Relaxed structures from a DFT study of C at the coincidence interface of Cu(111) with β-Si3N4(0001)

They can include metastable forms and reference structures, such as a clean host or a free molecule. Learned potentials proposed many of the starting structures, and made any amorphous part.

A periodic cell (CCu60N32Si24), relaxed in r2SCAN with the first 23 atoms held:
117
Lattice="7.5849 0 0 -3.7924 6.5687 0 0 0 25.8632" pbc="T T T"
N 2.398 0.211 22.353
N 6.218 1.977 22.353
Si 0.215 2.674 22.405
N 0.006 4.386 22.438
N 2.779 4.402 22.353
Si -1.581 5.061 22.405
Si 1.384 5.423 22.405
Si 2.376 1.151 23.797
Si 5.415 1.488 23.797
N 1.024 2.183 23.835
N 3.799 2.197 23.798
Si 3.604 3.951 23.797
N -2.411 4.607 23.835
N 1.406 6.37 23.835
Cu 0.073 2.855 25.473
Cu -1.353 5.094 25.473
Cu 1.299 5.21 25.473
Cu 3.699 0.677 25.832
Cu 5.165 2.87 25.832
Cu 2.532 3.043 25.832
Cu 1.276 0.68 25.851
Cu 6.373 0.77 25.851
Cu 3.747 5.14 25.851
Cu 0.011 4.365 1.671
Cu 1.266 6.542 1.944
Cu -1.211 2.195 1.97
Cu 1.271 2.189 1.956
Cu 3.802 2.176 1.984
Cu -2.506 4.361 1.952
Cu 2.502 4.392 1.971
Cu -1.259 6.505 1.963
Cu -3.783 6.558 2.008
Cu 0.014 1.435 4.038
Cu 2.533 1.42 4.016
Cu 5.077 1.427 4.008
Cu -1.239 3.632 3.989
Cu 1.257 3.627 3.989
Cu 3.797 3.628 4.018
Cu -2.517 5.802 4.029
Cu 0.015 5.784 3.976
Cu 2.529 5.81 4.031
Cu 1.265 0.684 6.09
Cu 3.803 0.675 6.057
Cu 6.327 0.682 6.082
Cu 0.008 2.88 6.087
Cu 2.526 2.878 6.07
Cu 5.068 2.875 6.057
Cu -1.249 5.065 6.07
Cu 1.267 5.061 6.081
Cu 3.796 5.069 6.092
Cu 3.799 2.125 8.108
Cu 6.332 2.115 8.149
Cu 5.069 4.317 8.105
Cu -1.26 6.524 8.139
Cu 1.277 6.511 8.132
Cu 1.271 2.128 8.151
Cu 0.017 4.321 8.152
Cu 2.523 4.311 8.175
Cu 3.786 6.523 8.17
Cu 2.568 1.411 10.212
Cu 5.048 1.372 10.203
Cu -1.249 3.587 10.174
Cu 3.852 3.569 10.165
Cu -2.507 5.731 10.153
Cu 2.505 5.739 10.236
Cu 0.003 5.775 10.166
Cu -0.014 1.385 10.291
Cu 1.227 3.585 10.281
C 0.842 2.343 11.817
Cu 1.324 0.494 12.188
Cu 2.677 2.927 12.225
Cu 5.166 2.858 12.225
Cu 3.989 4.983 12.241
Cu 6.297 0.519 12.271
Cu 3.877 0.574 12.252
Si 0.188 2.706 13.549
N -0.03 4.421 13.553
Si 1.357 5.468 13.642
N 2.515 0.178 13.697
N 6.216 1.992 13.656
N 2.71 4.382 13.658
Si -1.629 5.064 13.654
N 1.006 2.198 15.039
N 3.792 2.216 15.027
Si 2.409 1.185 15.081
Si 5.381 1.528 15.087
Si 3.567 3.927 15.089
N -2.439 4.628 15.128
N 1.408 6.379 15.131
N 6.205 1.977 16.549
Si 0.201 2.68 16.518
N -0.005 4.398 16.523
N 2.38 0.247 16.55
N 2.777 4.4 16.563
Si -1.587 5.092 16.561
Si 1.383 5.422 16.567
Si 2.406 1.181 18.003
Si 5.384 1.52 18.004
N 1.006 2.197 17.99
N 3.798 2.205 17.997
Si 3.595 3.919 18.008
N -2.412 4.631 18.015
N 1.408 6.367 18.019
N 2.384 0.233 19.456
N 6.212 1.969 19.458
Si 0.206 2.681 19.459
N 0.003 4.395 19.47
N 2.79 4.407 19.462
Si -1.582 5.078 19.471
Si 1.388 5.423 19.474
Si 2.407 1.174 20.909
Si 5.383 1.51 20.908
N 1.009 2.191 20.918
N 3.799 2.199 20.932
Si 3.603 3.916 20.91
N -2.403 4.62 20.925
N 1.409 6.36 20.928

A periodic cell (CCu60N32Si24), relaxed in r2SCAN with the first 23 atoms held:
117
Lattice="7.5849 0 0 -3.7924 6.5687 0 0 0 25.8632" pbc="T T T"
N 2.398 0.211 22.353
N 6.218 1.977 22.353
Si 0.215 2.674 22.405
N 0.006 4.386 22.438
N 2.779 4.402 22.353
Si -1.581 5.061 22.405
Si 1.384 5.423 22.405
Si 2.376 1.151 23.797
Si 5.415 1.488 23.797
N 1.024 2.183 23.835
N 3.799 2.197 23.798
Si 3.604 3.951 23.797
N -2.411 4.607 23.835
N 1.406 6.37 23.835
Cu 0.073 2.855 25.473
Cu -1.353 5.094 25.473
Cu 1.299 5.21 25.473
Cu 3.699 0.677 25.832
Cu 5.165 2.87 25.832
Cu 2.532 3.043 25.832
Cu 1.276 0.68 25.851
Cu 6.373 0.77 25.851
Cu 3.747 5.14 25.851
Cu 0.006 4.386 1.664
Cu 1.266 2.21 1.934
Cu -2.509 4.384 1.934
Cu 1.261 6.565 1.935
Cu 0.006 0.007 1.998
Cu -1.212 2.217 1.954
Cu 3.798 2.197 1.967
Cu 2.494 4.416 1.952
Cu -1.264 6.526 1.952
Cu 0.007 1.479 4.007
Cu 2.525 1.459 3.982
Cu 5.07 1.47 3.982
Cu -1.246 3.674 3.956
Cu 1.245 3.667 3.954
Cu 3.789 3.668 3.981
Cu -2.522 5.84 4.007
Cu 0.005 5.827 3.957
Cu 2.52 5.849 4.005
Cu 1.258 0.745 6.042
Cu 3.793 0.739 6.014
Cu 6.317 0.743 6.043
Cu -0.008 2.945 6.044
Cu 2.515 2.932 6.015
Cu 5.054 2.939 6.015
Cu -1.259 5.12 6.043
Cu 1.252 5.115 6.043
Cu 3.788 5.123 6.042
Cu -0.008 0.016 8.086
Cu 2.531 0.033 8.082
Cu 5.047 0.022 8.074
Cu 1.262 2.205 8.075
Cu 3.784 2.205 8.072
Cu 6.293 2.206 8.083
Cu -0.008 4.395 8.12
Cu 2.53 4.379 8.085
Cu 5.047 4.389 8.073
Cu -0.033 1.587 10.12
Cu -1.277 3.682 10.127
Cu 1.244 3.657 10.129
Cu -2.43 5.823 10.114
Cu 2.435 5.781 10.122
Cu 0.006 5.851 10.125
Cu 2.54 1.514 10.183
Cu 5.005 1.476 10.186
Cu 3.807 3.63 10.183
C -0.006 0.017 11.161
Cu 3.753 0.645 12.248
Cu 2.46 3.012 12.249
Cu 6.151 0.615 12.279
Cu 1.233 0.948 12.279
Cu 5.161 2.952 12.25
Cu 3.988 5.045 12.276
N 0.002 4.391 13.508
Si -1.633 4.997 13.648
N 2.429 0.148 13.677
N 6.254 2.046 13.679
Si 0.293 2.671 13.65
N 2.7 4.41 13.677
Si 1.346 5.502 13.651
N 3.794 2.2 14.998
Si 2.421 1.145 15.092
Si 5.395 1.538 15.094
N 1.037 2.184 15.15
Si 3.568 3.917 15.092
N -2.425 4.596 15.149
N 1.395 6.388 15.151
N 0.003 4.389 16.537
N 2.398 0.225 16.568
N 6.204 1.976 16.569
Si 0.203 2.674 16.578
N 2.785 4.397 16.568
Si -1.582 5.073 16.576
Si 1.388 5.419 16.578
Si 2.411 1.169 18.015
Si 5.381 1.514 18.016
N 1.009 2.182 18.029
N 3.796 2.199 17.999
Si 3.597 3.913 18.014
N -2.409 4.621 18.029
N 1.412 6.362 18.03
N 2.391 0.224 19.467
N 6.209 1.967 19.468
Si 0.204 2.674 19.481
N 0.004 4.387 19.48
N 2.791 4.402 19.468
Si -1.579 5.071 19.48
Si 1.389 5.417 19.481
Si 2.409 1.171 20.913
Si 5.381 1.507 20.914
N 1.011 2.186 20.93
N 3.798 2.197 20.935
Si 3.604 3.913 20.913
N -2.403 4.616 20.93
N 1.408 6.358 20.931

A periodic cell (CCu60N32Si24), relaxed in r2SCAN with the first 23 atoms held:
117
Lattice="7.5849 0 0 -3.7924 6.5687 0 0 0 25.8632" pbc="T T T"
N 2.398 0.211 22.353
N 6.218 1.977 22.353
Si 0.215 2.674 22.405
N 0.006 4.386 22.438
N 2.779 4.402 22.353
Si -1.581 5.061 22.405
Si 1.384 5.423 22.405
Si 2.376 1.151 23.797
Si 5.415 1.488 23.797
N 1.024 2.183 23.835
N 3.799 2.197 23.798
Si 3.604 3.951 23.797
N -2.411 4.607 23.835
N 1.406 6.37 23.835
Cu 0.073 2.855 25.473
Cu -1.353 5.094 25.473
Cu 1.299 5.21 25.473
Cu 3.699 0.677 25.832
Cu 5.165 2.87 25.832
Cu 2.532 3.043 25.832
Cu 1.276 0.68 25.851
Cu 6.373 0.77 25.851
Cu 3.747 5.14 25.851
Cu 0.007 4.387 1.665
Cu 1.267 2.21 1.935
Cu -2.509 4.383 1.935
Cu 1.261 6.567 1.936
Cu 0.006 0.008 2.001
Cu -1.213 2.215 1.954
Cu 3.799 2.198 1.974
Cu 2.497 4.417 1.953
Cu -1.265 6.529 1.954
Cu 0.007 1.48 4.009
Cu 2.524 1.46 3.993
Cu 5.069 1.47 3.994
Cu -1.245 3.672 3.954
Cu 1.248 3.669 3.951
Cu 3.789 3.671 3.993
Cu -2.522 5.841 4.009
Cu 0.004 5.829 3.954
Cu 2.52 5.851 4.007
Cu 3.791 0.733 6.03
Cu -0.002 2.942 6.033
Cu 2.515 2.937 6.029
Cu 5.062 2.941 6.029
Cu -1.262 5.12 6.034
Cu 1.253 5.12 6.032
Cu 1.253 0.74 6.053
Cu 6.325 0.742 6.053
Cu 3.787 5.133 6.052
Cu 3.787 2.204 8.049
Cu 2.509 0.013 8.095
Cu 5.065 0.007 8.081
Cu -1.259 2.198 8.092
Cu 1.245 2.197 8.084
Cu -2.536 4.412 8.081
Cu -0.007 4.394 8.088
Cu 2.522 4.408 8.092
Cu -0.007 0.016 8.153
Cu 5.098 1.439 10.11
Cu 2.472 1.458 10.115
Cu -1.247 3.688 10.12
Cu 1.224 3.679 10.122
Cu 3.793 3.72 10.11
Cu -0.003 5.822 10.119
Cu -0.012 1.491 10.221
Cu 2.513 5.838 10.22
Cu -2.52 5.858 10.216
C 3.797 2.206 11.27
Cu 3.805 0.56 12.289
Cu 6.269 0.604 12.258
Cu 1.171 0.847 12.258
Cu 2.355 3.003 12.288
Cu 5.215 3.037 12.289
Cu 3.934 5.141 12.257
Si 0.293 2.666 13.647
N 0.003 4.39 13.555
Si -1.634 4.999 13.646
Si 1.353 5.5 13.646
N 2.417 0.143 13.673
N 6.266 2.034 13.673
N 2.704 4.416 13.672
N 3.797 2.197 14.998
Si 2.425 1.14 15.091
Si 5.399 1.54 15.091
N 1.04 2.174 15.146
Si 3.565 3.913 15.091
N -2.432 4.597 15.145
N 1.404 6.391 15.145
N 0.004 4.387 16.539
N 2.401 0.22 16.567
N 6.207 1.978 16.567
Si 0.207 2.673 16.574
N 2.782 4.394 16.567
Si -1.582 5.069 16.573
Si 1.388 5.42 16.573
Si 2.413 1.166 18.013
Si 5.382 1.514 18.013
N 1.01 2.18 18.027
N 3.797 2.197 17.999
Si 3.596 3.912 18.013
N -2.41 4.619 18.027
N 1.413 6.361 18.027
N 2.392 0.223 19.466
N 6.21 1.967 19.467
Si 0.205 2.673 19.479
N 0.005 4.387 19.48
N 2.791 4.401 19.467
Si -1.579 5.07 19.479
Si 1.389 5.417 19.479
Si 2.409 1.17 20.912
Si 5.381 1.507 20.913
N 1.011 2.185 20.93
N 3.798 2.197 20.935
Si 3.604 3.913 20.912
N -2.403 4.616 20.93
N 1.409 6.358 20.93

A periodic cell (CCu60N32Si24), relaxed in r2SCAN with the first 23 atoms held:
117
Lattice="7.5849 0 0 -3.7924 6.5687 0 0 0 25.8632" pbc="T T T"
N 2.398 0.211 22.353
N 6.218 1.977 22.353
Si 0.215 2.674 22.405
N 0.006 4.386 22.438
N 2.779 4.402 22.353
Si -1.581 5.061 22.405
Si 1.384 5.423 22.405
Si 2.376 1.151 23.797
Si 5.415 1.488 23.797
N 1.024 2.183 23.835
N 3.799 2.197 23.798
Si 3.604 3.951 23.797
N -2.411 4.607 23.835
N 1.406 6.37 23.835
Cu 0.073 2.855 25.473
Cu -1.353 5.094 25.473
Cu 1.299 5.21 25.473
Cu 3.699 0.677 25.832
Cu 5.165 2.87 25.832
Cu 2.532 3.043 25.832
Cu 1.276 0.68 25.851
Cu 6.373 0.77 25.851
Cu 3.747 5.14 25.851
Cu -0.001 4.403 1.663
Cu 5.045 0.016 1.945
Cu 1.258 2.227 1.937
Cu -2.515 4.398 1.941
Cu 2.486 4.435 1.949
Cu 0.003 0.022 2.001
Cu -1.218 2.235 1.959
Cu 3.793 2.215 1.969
Cu -1.269 6.545 1.962
Cu -0.004 1.512 4.011
Cu 2.513 1.499 3.991
Cu 5.053 1.505 3.995
Cu -1.258 3.709 3.969
Cu 1.233 3.704 3.958
Cu 3.768 3.702 3.988
Cu -2.531 5.871 4.016
Cu -0.009 5.861 3.975
Cu 2.508 5.883 4.012
Cu 1.253 0.79 6.05
Cu 3.769 0.781 6.036
Cu 6.303 0.794 6.035
Cu -0.014 2.992 6.046
Cu 2.496 2.983 6.045
Cu 5.03 2.995 6.025
Cu -1.279 5.163 6.074
Cu 1.239 5.167 6.058
Cu 3.774 5.168 6.052
Cu 0.026 0.051 8.088
Cu 2.496 0.075 8.137
Cu 4.99 0.056 8.088
Cu -1.305 2.344 8.074
Cu 1.245 2.261 8.125
Cu 3.741 2.269 8.097
Cu 2.514 4.432 8.138
Cu -2.567 4.463 8.121
Cu -0.027 4.461 8.135
C 6.312 0.839 9.248
Cu 2.483 1.544 10.221
Cu 1.218 3.73 10.165
Cu 3.766 3.699 10.228
Cu -1.307 3.768 10.198
Cu -0.06 5.896 10.186
Cu 4.919 1.556 10.312
Cu 2.48 5.809 10.331
Cu -2.544 5.899 10.254
Cu 0.015 1.614 10.41
Cu 2.416 2.982 12.238
Cu 6.215 0.589 12.31
Cu 3.751 0.688 12.291
Cu 1.203 0.85 12.308
Cu 5.134 2.994 12.301
Cu 3.94 5.114 12.282
N 0.018 4.377 13.5
Si 0.286 2.654 13.636
Si -1.624 4.988 13.633
Si 1.389 5.466 13.623
N 2.432 0.133 13.684
N 6.252 2.036 13.674
N 2.719 4.352 13.674
N 3.807 2.17 15.009
Si 2.425 1.128 15.096
Si 5.406 1.51 15.092
N 1.041 2.168 15.134
Si 3.586 3.886 15.095
N -2.414 4.578 15.14
N 1.421 6.36 15.128
N 0.011 4.374 16.53
N 2.401 0.209 16.569
N 6.214 1.957 16.564
Si 0.21 2.66 16.569
N 2.794 4.377 16.565
Si -1.575 5.058 16.571
Si 1.4 5.4 16.565
Si 2.416 1.157 18.014
Si 5.388 1.5 18.011
N 1.015 2.173 18.023
N 3.803 2.185 18
Si 3.604 3.9 18.015
N -2.402 4.607 18.026
N 1.419 6.347 18.018
N 2.393 0.216 19.468
N 6.214 1.957 19.464
Si 0.208 2.666 19.476
N 0.008 4.38 19.476
N 2.795 4.394 19.465
Si -1.576 5.063 19.479
Si 1.393 5.409 19.476
Si 2.41 1.168 20.913
Si 5.383 1.503 20.912
N 1.012 2.183 20.929
N 3.8 2.193 20.934
Si 3.605 3.909 20.914
N -2.401 4.612 20.93
N 1.411 6.354 20.926

A periodic cell (CCu60N32Si24), relaxed in r2SCAN with the first 23 atoms held:
117
Lattice="7.5849 0 0 -3.7924 6.5687 0 0 0 25.8632" pbc="T T T"
N 2.398 0.211 22.353
N 6.218 1.977 22.353
Si 0.215 2.674 22.405
N 0.006 4.386 22.438
N 2.779 4.402 22.353
Si -1.581 5.061 22.405
Si 1.384 5.423 22.405
Si 2.376 1.151 23.797
Si 5.415 1.488 23.797
N 1.024 2.183 23.835
N 3.799 2.197 23.798
Si 3.604 3.951 23.797
N -2.411 4.607 23.835
N 1.406 6.37 23.835
Cu 0.073 2.855 25.473
Cu -1.353 5.094 25.473
Cu 1.299 5.21 25.473
Cu 3.699 0.677 25.832
Cu 5.165 2.87 25.832
Cu 2.532 3.043 25.832
Cu 1.276 0.68 25.851
Cu 6.373 0.77 25.851
Cu 3.747 5.14 25.851
Cu 0.006 4.386 1.67
Cu 0.007 0.008 2.01
Cu -1.215 2.215 1.972
Cu 1.267 2.21 1.953
Cu 3.8 2.197 1.989
Cu -2.508 4.382 1.954
Cu 2.499 4.415 1.972
Cu -1.263 6.529 1.972
Cu 1.26 6.565 1.954
Cu 0.007 1.473 4.038
Cu 2.525 1.461 4.021
Cu 5.069 1.467 4.024
Cu -1.244 3.67 3.99
Cu 1.248 3.668 3.986
Cu 3.791 3.668 4.022
Cu -2.525 5.842 4.038
Cu 0.004 5.826 3.99
Cu 2.526 5.849 4.037
Cu 1.259 0.743 6.101
Cu 3.789 0.732 6.072
Cu 6.318 0.74 6.102
Cu 0 2.929 6.081
Cu 2.518 2.936 6.072
Cu 5.062 2.935 6.072
Cu -1.269 5.12 6.08
Cu 1.262 5.122 6.081
Cu 3.793 5.122 6.101
Cu 3.787 2.202 8.113
Cu -0.007 4.393 8.114
Cu -0.008 0.014 8.164
Cu 2.52 0.013 8.167
Cu 5.038 0.01 8.165
Cu -1.268 2.205 8.171
Cu 1.262 2.216 8.162
Cu -2.525 4.386 8.164
Cu 2.522 4.395 8.167
Cu 0.007 1.473 10.239
Cu 2.535 1.492 10.207
Cu 5.027 1.479 10.21
Cu 3.794 3.643 10.208
Cu -2.55 5.845 10.235
Cu 2.514 5.868 10.24
Cu -1.258 3.644 10.257
Cu 1.269 3.687 10.25
Cu -0.038 5.853 10.254
C 0.001 4.393 11.552
Cu 6.283 0.683 12.25
Cu 1.23 0.803 12.248
Cu 3.862 5.12 12.249
Cu 3.807 0.707 12.26
Cu 2.484 2.937 12.258
Cu 5.079 2.964 12.263
N 0.002 4.392 12.989
Si 0.3 2.52 13.546
Si -1.767 5.068 13.545
Si 1.474 5.583 13.546
N 2.505 0.144 13.687
N 6.22 2.115 13.69
N 2.657 4.343 13.689
N 3.795 2.2 15.024
Si 2.43 1.148 15.083
Si 5.389 1.544 15.084
N 1.019 2.17 15.101
Si 3.567 3.907 15.083
N -2.428 4.619 15.1
N 1.416 6.379 15.101
N 0.003 4.389 16.44
Si 0.196 2.669 16.538
Si -1.582 5.081 16.537
Si 1.396 5.415 16.538
N 2.394 0.23 16.556
N 6.202 1.969 16.558
N 2.792 4.398 16.557
Si 2.407 1.174 18.005
Si 5.378 1.507 18.006
N 1.005 2.193 18
N 3.796 2.198 17.995
Si 3.605 3.914 18.005
N -2.397 4.618 18
N 1.404 6.352 18
N 2.383 0.228 19.456
N 6.21 1.958 19.457
Si 0.203 2.672 19.465
N 0.005 4.387 19.451
N 2.799 4.407 19.457
Si -1.58 5.073 19.464
Si 1.391 5.416 19.465
Si 2.407 1.171 20.911
Si 5.382 1.505 20.911
N 1.009 2.189 20.919
N 3.798 2.197 20.928
Si 3.605 3.915 20.911
N -2.399 4.616 20.919
N 1.406 6.354 20.92

A periodic cell (CCu60N32Si24), relaxed in r2SCAN with the first 23 atoms held:
117
Lattice="7.5849 0 0 -3.7924 6.5687 0 0 0 25.8632" pbc="T T T"
N 2.398 0.211 22.353
N 6.218 1.977 22.353
Si 0.215 2.674 22.405
N 0.006 4.386 22.438
N 2.779 4.402 22.353
Si -1.581 5.061 22.405
Si 1.384 5.423 22.405
Si 2.376 1.151 23.797
Si 5.415 1.488 23.797
N 1.024 2.183 23.835
N 3.799 2.197 23.798
Si 3.604 3.951 23.797
N -2.411 4.607 23.835
N 1.406 6.37 23.835
Cu 0.073 2.855 25.473
Cu -1.353 5.094 25.473
Cu 1.299 5.21 25.473
Cu 3.699 0.677 25.832
Cu 5.165 2.87 25.832
Cu 2.532 3.043 25.832
Cu 1.276 0.68 25.851
Cu 6.373 0.77 25.851
Cu 3.747 5.14 25.851
Cu 0.001 4.376 1.67
Cu 0.003 0 2.011
Cu -1.222 2.205 1.975
Cu 1.261 2.202 1.952
Cu 3.794 2.187 1.985
Cu -2.514 4.373 1.954
Cu 2.492 4.407 1.97
Cu -1.269 6.518 1.967
Cu 1.255 6.554 1.952
Cu 2.517 1.442 4.016
Cu 5.057 1.448 4.02
Cu -0.003 1.457 4.042
Cu 3.78 3.649 4.016
Cu -1.256 3.653 3.993
Cu 1.235 3.651 3.985
Cu -2.532 5.823 4.038
Cu -0.005 5.809 3.988
Cu 2.514 5.831 4.037
Cu 1.25 0.712 6.09
Cu 3.78 0.704 6.074
Cu 6.297 0.713 6.099
Cu -0.016 2.91 6.087
Cu 2.503 2.907 6.062
Cu 5.047 2.909 6.065
Cu -1.272 5.093 6.088
Cu 1.243 5.093 6.086
Cu 3.784 5.093 6.089
Cu 1.242 2.16 8.133
Cu 3.768 2.17 8.105
Cu 2.517 4.358 8.139
Cu 3.76 6.548 8.139
Cu 6.29 2.17 8.164
Cu -0.019 4.365 8.165
Cu 5.049 4.359 8.157
Cu -1.28 6.543 8.182
Cu 1.216 6.535 8.184
Cu -0.027 1.435 10.209
Cu 4.988 1.42 10.195
Cu 2.522 1.459 10.202
Cu -1.213 3.596 10.224
Cu 1.282 3.602 10.161
Cu 3.803 3.618 10.2
Cu 2.468 5.801 10.213
Cu -2.593 5.858 10.205
Cu -0.078 5.734 10.403
C -0.893 4.517 11.981
Cu 6.218 0.628 12.218
Cu 1.168 0.876 12.224
Cu 2.497 2.949 12.244
Cu 5.181 2.971 12.212
Cu 3.794 5.146 12.206
Cu 3.789 0.749 12.279
N 0.017 4.369 13.262
Si 1.431 5.538 13.548
Si 0.297 2.586 13.586
Si -1.664 5.167 13.575
N 2.441 0.257 13.68
N 6.25 2.033 13.671
N 2.711 4.374 13.663
N 3.82 2.222 15.033
Si 2.431 1.204 15.108
Si 5.403 1.526 15.075
N 1.036 2.225 15.125
Si 3.594 3.93 15.071
N -2.406 4.645 15.062
N 1.391 6.369 15.094
N 0.002 4.401 16.479
N 2.807 4.418 16.544
Si -1.576 5.099 16.531
Si 1.398 5.422 16.539
N 2.393 0.248 16.556
N 6.21 1.965 16.553
Si 0.196 2.685 16.556
Si 2.409 1.183 18.012
Si 5.381 1.513 18.003
N 1.009 2.202 18.011
N 3.799 2.207 17.995
Si 3.606 3.923 17.999
N -2.397 4.629 17.989
N 1.408 6.36 18.002
N 2.385 0.231 19.457
N 6.21 1.965 19.457
Si 0.203 2.678 19.471
N 0.005 4.392 19.459
N 2.8 4.413 19.453
Si -1.579 5.077 19.461
Si 1.391 5.421 19.465
Si 2.407 1.172 20.913
Si 5.382 1.508 20.911
N 1.01 2.19 20.922
N 3.797 2.199 20.928
Si 3.605 3.917 20.908
N -2.4 4.619 20.916
N 1.408 6.357 20.921

A periodic cell (CCu59N32Si24), relaxed in r2SCAN with the first 23 atoms held:
116
Lattice="7.5849 0 0 -3.7924 6.5687 0 0 0 25.8632" pbc="T T T"
N 2.398 0.211 22.353
N 6.218 1.977 22.353
Si 0.215 2.674 22.405
N 0.006 4.386 22.438
N 2.779 4.402 22.353
Si -1.581 5.061 22.405
Si 1.384 5.423 22.405
Si 2.376 1.151 23.797
Si 5.415 1.488 23.797
N 1.024 2.183 23.835
N 3.799 2.197 23.798
Si 3.604 3.951 23.797
N -2.411 4.607 23.835
N 1.406 6.37 23.835
Cu 0.073 2.855 25.473
Cu -1.353 5.094 25.473
Cu 1.299 5.21 25.473
Cu 3.699 0.677 25.832
Cu 5.165 2.87 25.832
Cu 2.532 3.043 25.832
Cu 1.276 0.68 25.851
Cu 6.373 0.77 25.851
Cu 3.747 5.14 25.851
Cu -0.004 4.374 1.677
Cu 1.253 6.552 1.95
Cu -1.227 2.2 1.972
Cu 1.258 2.195 1.955
Cu 3.786 2.183 1.987
Cu -2.521 4.369 1.958
Cu 2.49 4.401 1.97
Cu -1.274 6.515 1.965
Cu 3.79 6.564 2.01
Cu -0.015 1.449 4.04
Cu 2.502 1.434 4.028
Cu 5.043 1.442 4.017
Cu -1.27 3.645 3.988
Cu 1.228 3.64 3.984
Cu 3.766 3.643 4.026
Cu -2.546 5.823 4.043
Cu -0.018 5.801 3.979
Cu 2.505 5.824 4.032
Cu 1.219 0.726 6.121
Cu 3.76 0.692 6.072
Cu 6.288 0.698 6.082
Cu -0.034 2.9 6.082
Cu 2.484 2.895 6.09
Cu 5.026 2.897 6.067
Cu -1.301 5.082 6.074
Cu 1.231 5.083 6.062
Cu 3.754 5.082 6.106
Cu 3.757 2.139 8.13
Cu 6.273 2.119 8.131
Cu 5.017 4.33 8.148
Cu -0.06 4.362 8.102
Cu 1.235 6.547 8.128
Cu -1.337 6.551 8.142
Cu 1.207 2.204 8.246
Cu 2.497 4.332 8.193
Cu 3.75 6.517 8.172
C 1.141 4.277 9.679
Cu -0.063 1.289 10.221
Cu 2.529 1.366 10.196
Cu 5.015 1.409 10.228
Cu -1.201 3.555 10.159
Cu -0.05 5.785 10.187
Cu 3.796 3.547 10.256
Cu -2.541 5.734 10.264
Cu 2.424 5.687 10.325
Cu 1.171 3.182 11.253
Cu 3.785 0.634 12.238
Cu 1.215 0.909 12.238
Cu 5.175 2.996 12.246
Cu 6.24 0.61 12.263
Cu 3.918 5.087 12.273
N 0.03 4.409 13.46
N 2.425 0.174 13.628
Si 0.274 2.662 13.587
Si -1.618 5.024 13.61
Si 1.402 5.491 13.65
N 6.24 2.046 13.655
N 2.756 4.479 13.681
N 3.798 2.22 14.981
Si 2.429 1.167 15.056
Si 5.388 1.554 15.08
N 1.04 2.202 15.089
Si 3.588 3.942 15.062
N -2.388 4.598 15.116
N 1.373 6.409 15.133
N 2.397 0.241 16.537
N 6.216 1.982 16.55
Si 0.215 2.683 16.541
N 0.02 4.399 16.515
N 2.805 4.418 16.55
Si -1.565 5.086 16.551
Si 1.403 5.431 16.559
Si 2.418 1.178 17.993
Si 5.391 1.522 18
N 1.016 2.192 18.003
N 3.806 2.208 17.985
Si 3.609 3.925 17.997
N -2.394 4.629 18.008
N 1.419 6.37 18.017
N 2.395 0.233 19.452
N 6.216 1.971 19.459
Si 0.212 2.679 19.465
N 0.012 4.393 19.47
N 2.801 4.409 19.456
Si -1.573 5.078 19.467
Si 1.397 5.423 19.47
Si 2.411 1.173 20.907
Si 5.386 1.509 20.906
N 1.012 2.189 20.923
N 3.801 2.2 20.931
Si 3.607 3.917 20.906
N -2.398 4.622 20.922
N 1.413 6.359 20.926
